Relaxed crystal structures

RaNi2P4 (Immm), relaxed in r2SCAN:
{"group": "Immm", "cell": {"a": 5.944, "b": 6.392, "c": 6.629}, "sites": [["Ra", "2a", 0, 0, 0], ["Ni", "4f", 0.2276, 0.5, 0], ["P", "4h", 0, 0.2459, 0.5], ["P", "4j", 0.5, 0, 0.2398]]}
